Relaxed structures from a DFT study of Ce in place of Hf at the 180° domain wall on (100) in polar orthorhombic (Pca21) Hf0.5Zr0.5O2

They can include metastable forms and reference structures, such as a clean host or a free molecule. Learned potentials proposed many of the starting structures, and made any amorphous part.

The defect with the wall at one place (CeHf31O128Zr32), relaxed in r2SCAN+rVV10:
192
Lattice="5.0629 5.039 0 -5.0629 5.039 0 -0.0854 -0.0874 41.9046" pbc="T T T"
Hf -4.947 4.937 0.159
Hf 0.116 4.937 0.159
O -2.817 5.783 0.584
O 2.246 5.783 0.583
O -1.223 3.429 1.253
O -1.223 8.467 1.253
O 1.294 3.596 1.361
O 1.294 8.635 1.361
O -0.466 0.8 1.921
O -0.466 5.839 1.921
Zr -2.412 4.906 2.438
Zr 2.651 4.906 2.438
Hf 0.075 2.57 2.769
Hf 0.075 7.609 2.768
O -3.096 6.656 3.222
O 1.967 6.656 3.222
O -1.163 3.943 3.849
O 3.9 3.943 3.849
O -3.715 3.931 3.985
O 1.348 3.931 3.985
O -0.588 1.568 4.508
O -0.588 6.607 4.508
Zr -2.448 2.557 5.046
Zr -2.448 7.596 5.046
Hf 0.083 4.897 5.384
Hf 0.083 9.936 5.384
O -3.138 5.872 5.869
O 1.925 5.872 5.869
O -1.176 3.527 6.447
O -1.176 8.566 6.447
O 1.34 3.53 6.608
O 1.34 8.569 6.608
O -0.603 0.858 7.125
O -0.603 5.897 7.125
Zr -2.454 4.905 7.668
Zr 2.609 4.905 7.668
Hf 0.072 2.562 8.001
Hf 0.072 7.601 8.001
O -3.153 6.624 8.496
O 1.91 6.624 8.496
O -1.185 3.928 9.062
O 3.878 3.928 9.061
O -3.731 3.929 9.229
O 1.332 3.929 9.229
O -0.616 1.559 9.742
O -0.616 6.598 9.742
Zr -2.464 2.551 10.288
Zr -2.465 7.59 10.288
Hf 0.064 4.896 10.62
Hf 0.064 9.935 10.619
O -3.164 5.872 11.119
O 1.899 5.873 11.119
O -1.192 3.529 11.68
O -1.192 8.568 11.678
O 1.323 3.527 11.849
O 1.323 8.565 11.849
O -0.626 0.859 12.36
O -0.626 5.897 12.361
Zr -2.472 4.903 12.908
Zr 2.591 4.903 12.908
Hf 0.056 2.559 13.24
Hf 0.056 7.597 13.238
O -3.173 6.62 13.739
O 1.889 6.62 13.74
O -1.2 3.924 14.3
O 3.863 3.922 14.295
O -3.747 3.926 14.468
O 1.315 3.927 14.471
O -0.635 1.553 14.98
O -0.634 6.592 14.981
Zr -2.481 2.548 15.527
Zr -2.48 7.587 15.527
Hf 0.048 4.895 15.861
Hf 0.049 9.93 15.857
O -3.18 5.868 16.358
O 1.881 5.871 16.361
O -1.208 3.528 16.92
O -1.207 8.567 16.909
O 1.307 3.523 17.09
O 1.307 8.557 17.088
O -0.64 0.863 17.598
O -0.643 5.895 17.608
Zr -2.492 4.901 18.146
Zr 2.582 4.898 18.145
Hf 0.04 2.559 18.476
Hf 0.045 7.59 18.488
O -3.194 6.619 18.977
O 1.878 6.608 18.993
O -1.213 3.925 19.544
O 3.858 3.918 19.513
O -3.758 3.934 19.694
O 1.308 3.933 19.71
O -0.655 1.56 20.228
O -0.629 6.595 20.261
Zr -2.504 2.55 20.77
Zr 2.57 2.556 20.763
Hf 0.031 4.847 21.106
Hf -5.002 4.925 21.092
O -3.17 5.897 21.608
O 1.807 5.929 21.687
O -1.26 8.653 22.098
O -1.219 3.455 22.184
O 1.294 3.523 22.333
O 1.334 8.626 22.268
O -0.555 0.818 22.916
O -0.677 5.739 22.872
Zr -2.509 4.887 23.421
Zr 2.61 4.877 23.419
Ce 0.074 7.52 23.725
Hf 0.056 2.564 23.763
O -3.064 6.685 24.215
O 2.114 6.652 24.277
O -1.213 3.913 24.837
O 1.293 3.973 24.94
O 3.816 3.974 24.906
O -3.734 3.983 24.981
O -0.428 1.648 25.625
O -0.547 6.615 25.698
Zr 2.55 2.549 26.071
Zr -2.446 2.56 26.083
Hf -4.994 4.883 26.397
Hf 0.102 4.85 26.408
O -2.905 5.739 26.786
O 2.242 5.736 26.78
O 1.211 3.324 27.544
O -1.299 3.671 27.536
O 1.214 8.364 27.532
O -1.311 8.67 27.539
O 0.155 0.713 28.273
O 0.241 5.75 28.269
Zr -2.718 4.899 28.681
Zr 2.381 4.901 28.685
Hf -0.144 2.562 29.018
Hf -0.136 7.588 28.994
O -2.102 6.684 29.406
O 2.95 6.705 29.416
O -3.939 3.968 30.094
O 1.133 3.968 30.099
O -1.391 3.926 30.211
O 3.675 3.918 30.213
O 0.5 1.605 30.768
O 0.491 6.649 30.774
Zr -2.681 2.571 31.283
Zr 2.389 2.571 31.28
Hf -0.136 4.906 31.613
Hf 4.925 4.903 31.615
O -2 5.868 32.081
O 3.063 5.868 32.079
O 1.123 3.534 32.687
O 1.12 8.576 32.688
O -1.395 3.538 32.833
O -1.394 8.577 32.834
O 0.533 0.861 33.365
O 0.534 5.899 33.366
Zr -2.665 4.915 33.896
Zr 2.397 4.913 33.896
Hf -0.131 2.574 34.232
Hf -0.131 7.612 34.234
O -1.979 6.642 34.718
O 3.083 6.642 34.717
O -3.935 3.94 35.296
O 1.128 3.94 35.296
O -1.388 3.946 35.447
O 3.675 3.946 35.447
O 0.543 1.577 35.987
O 0.542 6.616 35.988
Zr -2.659 2.565 36.512
Zr 2.404 2.565 36.513
Hf -0.124 4.904 36.852
Hf -0.123 9.943 36.852
O -1.977 5.871 37.339
O 3.086 5.871 37.339
O 1.135 3.542 37.916
O 1.135 8.581 37.916
O -1.386 3.519 38.042
O -1.386 8.558 38.042
O 0.512 0.837 38.635
O 0.512 5.876 38.635
Zr -2.632 4.903 39.126
Zr 2.431 4.903 39.126
Hf -0.15 2.572 39.461
Hf -0.15 7.611 39.461
O -2.107 6.707 39.92
O 2.957 6.707 39.92
O -3.85 3.852 40.539
O 1.213 3.852 40.539
O -1.307 4.065 40.638
O 3.756 4.065 40.638
O 0.188 1.661 41.276
O 0.188 6.7 41.276
Zr -2.639 2.522 41.739
Zr 2.424 2.522 41.739

The defect with the wall at one place (CeHf31O128Zr32), relaxed in r2SCAN+rVV10:
192
Lattice="5.0629 5.039 0 -5.0629 5.039 0 -0.0854 -0.0874 41.9046" pbc="T T T"
Hf -4.948 4.935 0.159
Hf 0.115 4.935 0.159
O -2.818 5.782 0.583
O 2.245 5.782 0.583
O -1.222 3.429 1.253
O -1.222 8.468 1.253
O 1.295 3.595 1.361
O 1.295 8.634 1.361
O -0.466 0.8 1.921
O -0.466 5.839 1.921
Zr -2.412 4.907 2.438
Zr 2.651 4.907 2.438
Hf 0.076 2.57 2.768
Hf 0.076 7.609 2.768
O -3.095 6.657 3.222
O 1.968 6.657 3.222
O -1.162 3.945 3.848
O 3.901 3.945 3.848
O -3.714 3.933 3.985
O 1.349 3.933 3.985
O -0.588 1.571 4.508
O -0.588 6.609 4.508
Zr -2.447 2.56 5.046
Zr -2.447 7.599 5.046
Hf 0.084 4.9 5.384
Hf 0.084 9.939 5.384
O -3.137 5.876 5.869
O 1.926 5.876 5.869
O -1.175 3.532 6.447
O -1.175 8.57 6.447
O 1.342 3.534 6.608
O 1.342 8.573 6.608
O -0.602 0.863 7.124
O -0.602 5.902 7.125
Zr -2.452 4.911 7.668
Zr 2.611 4.911 7.668
Hf 0.074 2.567 8.001
Hf 0.074 7.606 8.001
O -3.151 6.63 8.497
O 1.912 6.63 8.497
O -1.182 3.935 9.062
O 3.881 3.935 9.061
O -3.729 3.936 9.229
O 1.334 3.936 9.229
O -0.614 1.566 9.742
O -0.614 6.604 9.742
Zr -2.462 2.559 10.288
Zr -2.462 7.598 10.288
Hf 0.067 4.903 10.62
Hf 0.067 9.943 10.62
O -3.161 5.881 11.119
O 1.901 5.881 11.119
O -1.19 3.538 11.68
O -1.19 8.577 11.678
O 1.326 8.575 11.85
O 1.326 3.536 11.85
O -0.623 0.869 12.36
O -0.623 5.907 12.361
Zr -2.47 4.913 12.908
Zr 2.594 4.913 12.908
Hf 0.059 2.568 13.24
Hf 0.059 7.607 13.239
O -3.171 6.63 13.74
O 1.892 6.63 13.741
O -1.197 3.934 14.3
O 3.866 3.933 14.295
O -3.744 3.937 14.47
O 1.318 3.938 14.472
O -0.633 1.564 14.98
O -0.631 6.603 14.981
Zr -2.477 2.56 15.528
Zr -2.476 7.599 15.528
Hf 0.052 4.907 15.862
Hf 0.052 9.943 15.858
O -3.177 5.882 16.36
O 1.883 5.885 16.363
O -1.205 3.542 16.92
O -1.203 8.581 16.91
O 1.311 3.537 17.093
O 1.311 8.571 17.092
O -0.638 0.878 17.598
O -0.642 5.91 17.607
Zr -2.488 4.916 18.148
Zr 2.585 4.913 18.146
Hf 0.043 2.573 18.476
Hf 0.049 7.604 18.489
O -3.194 6.631 18.98
O 1.879 6.62 18.998
O -1.209 3.94 19.544
O 3.862 3.934 19.513
O -3.754 3.947 19.701
O 1.313 3.946 19.715
O -0.658 1.574 20.224
O -0.632 6.607 20.255
Zr -2.499 2.567 20.774
Zr 2.574 2.57 20.765
Hf -5.001 4.944 21.093
Hf 0.034 4.864 21.108
O -3.179 5.921 21.616
O 1.799 5.955 21.697
O -1.254 8.666 22.1
O -1.213 3.475 22.183
O 1.299 3.544 22.343
O -3.721 3.613 22.281
O -0.573 0.844 22.901
O -0.693 5.776 22.854
Zr -2.503 4.911 23.43
Zr 2.611 4.892 23.422
Ce 0.085 7.541 23.725
Hf 0.056 2.576 23.768
O -3.101 6.68 24.242
O 2.092 6.64 24.307
O -1.2 3.941 24.832
O 3.829 4.015 24.909
O -3.711 3.978 25.02
O 1.302 3.97 24.97
O -0.505 1.631 25.589
O -0.642 6.593 25.623
Zr -2.428 2.575 26.098
Zr 2.568 2.586 26.08
Hf -4.996 4.91 26.423
Hf 0.071 4.888 26.425
O -3.119 5.864 26.896
O 1.942 5.857 26.883
O -1.198 3.565 27.493
O -1.209 8.591 27.494
O 1.308 3.515 27.595
O 1.313 8.558 27.595
O -0.518 0.826 28.242
O -0.499 5.851 28.261
Zr -2.483 4.933 28.694
Zr 2.58 4.925 28.693
Hf 0.093 2.59 29.028
Hf 0.094 7.631 29.014
O -2.869 6.787 29.401
O 2.203 6.784 29.395
O -1.299 3.816 30.153
O 3.764 3.817 30.153
O 1.218 4.149 30.163
O -3.845 4.153 30.162
O 0.195 1.715 30.888
O 0.203 6.758 30.887
Zr -2.695 2.576 31.301
Zr 2.371 2.58 31.305
Hf -0.137 4.915 31.623
Hf 4.926 4.909 31.625
O -2.106 5.817 32.026
O 2.955 5.815 32.028
O 1.131 3.502 32.717
O 1.132 8.54 32.718
O -1.386 3.549 32.828
O -1.386 8.588 32.83
O 0.496 0.824 33.392
O 0.494 5.863 33.393
Zr -2.674 4.901 33.898
Zr 2.388 4.902 33.9
Hf -0.136 2.567 34.233
Hf -0.135 7.606 34.235
O -2.001 6.645 34.697
O 3.062 6.645 34.697
O -3.937 3.936 35.307
O 1.125 3.936 35.307
O -1.391 3.938 35.446
O 3.672 3.938 35.446
O 0.53 1.576 35.993
O 0.531 6.614 35.993
Zr -2.664 2.56 36.512
Zr 2.398 2.559 36.512
Hf -0.126 4.896 36.853
Hf -0.126 9.935 36.853
O -1.984 5.862 37.332
O 3.078 5.862 37.333
O 1.134 3.535 37.919
O 1.134 8.574 37.919
O -1.388 3.513 38.041
O -1.388 8.552 38.041
O 0.507 0.83 38.636
O 0.507 5.869 38.636
Zr -2.634 4.899 39.125
Zr 2.429 4.899 39.125
Hf -0.151 2.568 39.461
Hf -0.151 7.607 39.461
O -2.11 6.704 39.918
O 2.953 6.704 39.918
O -3.851 3.849 40.54
O 1.212 3.849 40.54
O -1.308 4.061 40.637
O 3.755 4.061 40.637
O 0.183 1.659 41.277
O 0.183 6.698 41.277
Zr -2.638 2.521 41.738
Zr 2.425 2.521 41.738
